Relaxed structures: Pm-3m Ti3AlN(110) on P42/mnm MnF2(100)

2 cells of Ti3AlN(110) on 3 of MnF2(100), with [1-10] along [01-1]; the film is strained by +1.9% and −2.0% in the plane and +0.2% along its normal. The learned potential PET-MAD placed the film on the substrate, for up to three pairs of terminations. DFT then relaxed up to 6 Å on each side of the interface, with the rest of the substrate held and the rest of the film rigid, and the same atoms of each slab alone.

The strained slab of Pm-3m Ti3AlN(110) alone (8 Al, 8 N and 24 Ti atoms), relaxed in r2SCAN+rVV10:
40
Lattice="3.2897 4.8354 0 -6.5793 4.8354 0 0 0 24" pbc="T T F"
Ti -1.731 1.719 6.748
Ti -4.04 7.667 6.761
Ti -5.493 4.956 7.028
Ti -0.32 4.442 7.052
Al -2.901 4.725 8.115
Ti -1.247 7.133 8.082
N 0.405 5.936 8.225
N -2.899 8.319 8.24
Al 0.396 2.285 8.411
Ti 2.036 4.699 8.574
Ti -2.126 2.43 9.655
Ti -3.661 7.014 9.682
Ti -5.262 4.582 9.763
Ti -0.531 4.861 9.767
Ti 0.39 2.297 11.184
N -1.249 3.509 11.18
Al 2.035 4.713 11.243
N -4.551 5.918 11.186
Al -1.25 7.134 11.179
Ti -2.896 4.718 11.297
Ti -2.077 2.288 12.658
Ti -5.367 4.706 12.658
Ti -0.436 4.713 12.662
Ti -3.725 7.131 12.662
Al 0.389 2.295 14.122
Al -2.901 4.713 14.122
Ti 2.03 4.709 14.059
N 0.389 5.921 14.122
Ti -1.259 7.127 14.059
N -2.901 8.339 14.122
Ti -2.095 2.239 15.645
Ti -5.385 4.657 15.645
Ti -0.424 4.763 15.643
Ti -3.714 7.181 15.643
N -1.252 3.499 16.928
Al 2.031 4.714 16.881
N -4.542 5.917 16.928
Al -1.258 7.131 16.881
Ti 0.388 2.293 17.117
Ti -2.902 4.711 17.117

The interface (8 Al, 48 F, 24 Mn, 8 N and 24 Ti atoms), relaxed in r2SCAN+rVV10:
112
Lattice="3.2897 4.8354 0 -6.5793 4.8354 0 0 0 44.8" pbc="T T F"
F 0 1.47 6.79
F -3.29 6.305 6.79
F 0 6.305 6.79
Mn -1.645 2.418 7.738
Mn 1.645 2.418 7.738
Mn -1.645 7.253 7.738
F -3.29 3.366 8.687
F 0 3.366 8.687
F -3.29 8.201 8.687
F -4.935 5.784 9.208
F -1.645 5.784 9.208
F 1.645 5.784 9.208
Mn 0 0 10.156
Mn -3.29 4.835 10.156
Mn 0 4.835 10.156
F -4.935 3.887 11.104
F -1.645 3.887 11.104
F 1.645 3.887 11.104
F 0 1.47 11.626
F -3.29 6.305 11.626
F 0 6.305 11.626
Mn -1.645 2.418 12.574
Mn 1.645 2.418 12.574
Mn -1.645 7.253 12.574
F -3.29 3.366 13.522
F 0 3.366 13.522
F -3.29 8.201 13.522
F -4.935 5.784 14.043
F -1.645 5.784 14.043
F 1.645 5.784 14.043
Mn 0 0 14.991
Mn -3.29 4.835 14.991
Mn 0 4.835 14.991
F -4.935 3.887 15.94
F -1.645 3.887 15.94
F 1.645 3.887 15.94
F 0 1.47 16.461
F -3.29 6.305 16.461
F 0 6.305 16.461
Mn -1.645 2.418 17.409
Mn 1.645 2.418 17.409
Mn -1.645 7.253 17.409
F -3.29 3.366 18.357
F 0 3.366 18.357
F -3.29 8.201 18.357
F -4.935 5.784 18.879
F -1.645 5.784 18.879
F 1.645 5.784 18.879
Mn 0 0 19.827
Mn -3.29 4.835 19.827
Mn 0 4.835 19.827
F 1.651 3.785 20.642
F -4.937 3.849 20.729
F -1.65 3.875 20.77
F -3.254 6.23 21.349
F -0.083 1.429 21.351
F 0.051 6.282 21.391
Mn -4.94 7.2 22.147
Mn -1.652 2.512 22.349
Mn -1.63 7.263 22.25
F 0.108 3.561 22.914
F -3.379 3.559 23.12
F -3.317 8.22 23.057
F -5.037 5.72 23.671
F 1.722 5.751 23.819
F -1.595 5.851 23.834
Mn 0.099 4.789 24.581
Mn -3.39 5.004 24.679
Mn -3.309 9.482 24.729
F -1.551 3.48 24.802
F 1.642 3.224 25.191
F -1.84 8.167 25.396
Ti 1.119 1.77 26.479
Ti -1.835 3.764 26.666
Ti -4.603 3.852 27.236
N -6.187 5.075 27.634
Al -2.98 6.116 27.709
N -2.942 2.674 27.763
Ti -1.289 1.365 27.937
Al 0.355 3.868 27.998
Ti -0.647 6.32 29.049
Ti -3.608 8.54 29.027
Ti -5.323 6.18 29.296
Ti -2.212 3.873 29.369
N -4.509 7.584 30.629
Al -1.23 1.519 30.671
Al -4.573 3.895 30.685
Ti 0.413 3.938 30.69
N -1.227 5.169 30.655
Ti -2.918 6.318 30.748
Ti -2.043 3.98 32.13
Ti -5.332 6.398 32.13
Ti -0.397 6.397 32.13
Ti -3.687 8.815 32.13
Ti -1.24 1.513 33.538
Ti -4.529 3.931 33.538
N -2.859 2.756 33.59
Al 0.384 3.923 33.577
N -6.149 5.174 33.59
Al -2.906 6.341 33.577
Ti -0.475 6.262 34.918
Ti -3.765 8.68 34.918
Ti -2.123 3.821 35.205
Ti -5.412 6.239 35.205
Al -1.309 1.395 36.353
Al -4.599 3.813 36.353
Ti 0.345 3.86 36.444
Ti -2.945 6.277 36.444
N -1.273 5.102 36.56
N -4.562 7.52 36.56
Ti -0.375 6.429 37.572
Ti -3.665 8.847 37.572

The strained slab of Pm-3m Ti3AlN(110) alone (8 Al, 8 N and 24 Ti atoms), relaxed in r2SCAN+rVV10:
40
Lattice="3.2897 4.8354 0 -6.5793 4.8354 0 0 0 24" pbc="T T F"
Ti 1.248 2.393 6.524
Ti -2.042 4.81 6.524
N 0.359 1.066 7.53
N -2.931 3.484 7.53
Ti -1.304 2.258 7.693
Al 0.315 4.62 7.743
Ti -4.594 4.675 7.692
Al -2.974 7.038 7.743
Ti 2.803 4.658 8.911
Ti -0.486 7.076 8.911
Ti 1.16 2.242 9.203
Ti -2.131 4.66 9.202
Al -1.257 2.344 10.516
N 2.073 3.599 10.518
Al -4.546 4.762 10.516
N -1.217 6.017 10.518
Ti 0.408 4.781 10.575
Ti -2.882 7.199 10.575
Ti 1.253 2.421 12
Ti -2.037 4.839 12
Ti 2.898 4.838 12
Ti -0.391 7.256 12
Ti -1.234 2.372 13.407
Ti -4.523 4.79 13.407
Al 0.39 4.782 13.446
Al -2.9 7.2 13.446
N 0.437 1.197 13.46
N -2.853 3.615 13.46
Ti 2.821 4.703 14.787
Ti -0.469 7.121 14.787
Ti 1.173 2.262 15.074
Ti -2.116 4.68 15.074
Al -1.303 2.254 16.222
Al -4.593 4.672 16.222
Ti 0.351 4.719 16.314
Ti -2.939 7.136 16.314
N 2.023 3.544 16.429
N -1.267 5.961 16.429
Ti 2.92 4.87 17.441
Ti -0.369 7.288 17.441

The interface (8 Al, 48 F, 24 Mn, 8 N and 24 Ti atoms), relaxed in r2SCAN+rVV10:
112
Lattice="3.2897 4.8354 0 -6.5793 4.8354 0 0 0 44.8" pbc="T T F"
F 0 1.47 7.04
F -3.29 6.305 7.04
F 0 6.305 7.04
Mn -1.645 2.418 7.988
Mn 1.645 2.418 7.988
Mn -1.645 7.253 7.988
F -3.29 3.366 8.936
F 0 3.366 8.936
F -3.29 8.201 8.936
F -4.935 5.784 9.458
F -1.645 5.784 9.458
F 1.645 5.784 9.458
Mn 0 0 10.406
Mn -3.29 4.835 10.406
Mn 0 4.835 10.406
F -4.935 3.887 11.354
F -1.645 3.887 11.354
F 1.645 3.887 11.354
F 0 1.47 11.875
F -3.29 6.305 11.875
F 0 6.305 11.875
Mn -1.645 2.418 12.823
Mn 1.645 2.418 12.823
Mn -1.645 7.253 12.823
F -3.29 3.366 13.772
F 0 3.366 13.772
F -3.29 8.201 13.772
F -4.935 5.784 14.293
F -1.645 5.784 14.293
F 1.645 5.784 14.293
Mn 0 0 15.241
Mn -3.29 4.835 15.241
Mn 0 4.835 15.241
F -4.935 3.887 16.189
F -1.645 3.887 16.189
F 1.645 3.887 16.189
F 0 1.47 16.711
F -3.29 6.305 16.711
F 0 6.305 16.711
Mn -1.645 2.418 17.659
Mn 1.645 2.418 17.659
Mn -1.645 7.253 17.659
F -3.29 3.366 18.607
F 0 3.366 18.607
F -3.29 8.201 18.607
F -4.935 5.784 19.129
F -1.645 5.784 19.129
F 1.645 5.784 19.129
Mn 0 0 20.077
Mn -3.29 4.835 20.077
Mn 0 4.835 20.077
F -4.925 3.815 20.955
F -1.655 3.833 20.952
F 1.643 3.833 20.963
F -0.001 1.412 21.618
F -0.027 6.257 21.607
F -3.276 6.219 21.655
Mn -1.677 2.439 22.473
Mn 1.657 2.454 22.516
Mn -1.638 7.251 22.518
F -0.04 3.5 23.229
F -3.329 3.517 23.345
F -3.229 8.351 23.261
F -4.945 5.882 24.049
F 1.556 5.864 24.006
F -1.588 5.815 24.198
Mn -0.086 0.075 24.832
Mn 0.029 4.655 24.931
Mn -3.264 4.867 24.943
F 1.707 3.612 25.294
F -1.654 3.277 25.418
F -5.006 3.885 25.607
Ti -1.652 2.26 27.124
N -0.053 1.026 27.377
Ti -4.884 4.703 27.445
Al -3.313 6.926 27.587
N -3.262 3.401 27.678
Al 0.057 4.745 27.666
Ti 0.749 2.33 28.777
Ti -2.345 4.607 28.906
Ti 2.49 4.635 28.856
Ti -0.803 6.992 28.919
N 1.66 3.378 30.334
Al -1.625 2.175 30.39
Al -4.94 4.599 30.379
N -1.628 5.812 30.417
Ti -3.306 6.985 30.377
Ti 0.03 4.599 30.459
Ti 0.824 2.144 31.811
Ti -2.485 4.579 31.841
Ti 2.48 4.553 31.861
Ti -0.829 7.016 31.866
N 0.008 0.962 33.311
Ti -1.637 2.17 33.303
N -3.281 3.38 33.311
Ti -4.927 4.588 33.303
Al 0.009 4.591 33.299
Al -3.28 7.009 33.299
Ti 0.827 2.171 34.759
Ti -2.462 4.589 34.759
Ti 2.48 4.593 34.759
Ti -0.809 7.011 34.759
N 1.653 3.386 36.176
Ti 0.01 4.596 36.188
N -1.637 5.804 36.176
Ti -3.28 7.014 36.188
Al -1.634 2.177 36.294
Al -4.923 4.595 36.294
Ti 0.877 2.22 37.603
Ti 2.439 4.547 37.609
Ti -2.413 4.638 37.603
Ti -0.851 6.965 37.609

The strained slab of Pm-3m Ti3AlN(110) alone (8 Al, 8 N and 24 Ti atoms), relaxed in r2SCAN+rVV10:
40
Lattice="3.2897 4.8354 0 -6.5793 4.8354 0 0 0 24" pbc="T T F"
Ti -1.517 2.306 6.865
Ti -4.807 4.726 6.865
N 0.13 1.097 7.036
N -3.16 3.515 7.037
Al 0.129 4.726 7.128
Al -3.161 7.144 7.127
Ti 0.966 2.347 8.367
Ti 2.58 4.686 8.37
Ti -2.323 4.765 8.367
Ti -0.71 7.105 8.369
Al -1.517 2.307 9.841
Al -4.807 4.725 9.841
N 1.772 3.516 9.882
Ti 0.127 4.724 9.946
N -1.517 5.934 9.882
Ti -3.163 7.141 9.946
Ti 0.947 2.309 11.354
Ti -2.343 4.727 11.354
Ti 2.597 4.718 11.359
Ti -0.694 7.136 11.358
N 0.128 1.1 12.805
Ti -1.518 2.308 12.797
N -3.162 3.518 12.805
Ti -4.807 4.726 12.797
Al 0.129 4.729 12.793
Al -3.161 7.146 12.793
Ti 0.947 2.308 14.253
Ti -2.343 4.726 14.253
Ti 2.6 4.73 14.253
Ti -0.689 7.148 14.253
N 1.773 3.524 15.67
Ti 0.13 4.734 15.682
N -1.517 5.942 15.67
Ti -3.16 7.151 15.682
Al -1.514 2.314 15.788
Al -4.804 4.732 15.788
Ti 0.997 2.357 17.097
Ti 2.559 4.684 17.104
Ti -2.293 4.775 17.097
Ti -0.731 7.102 17.104
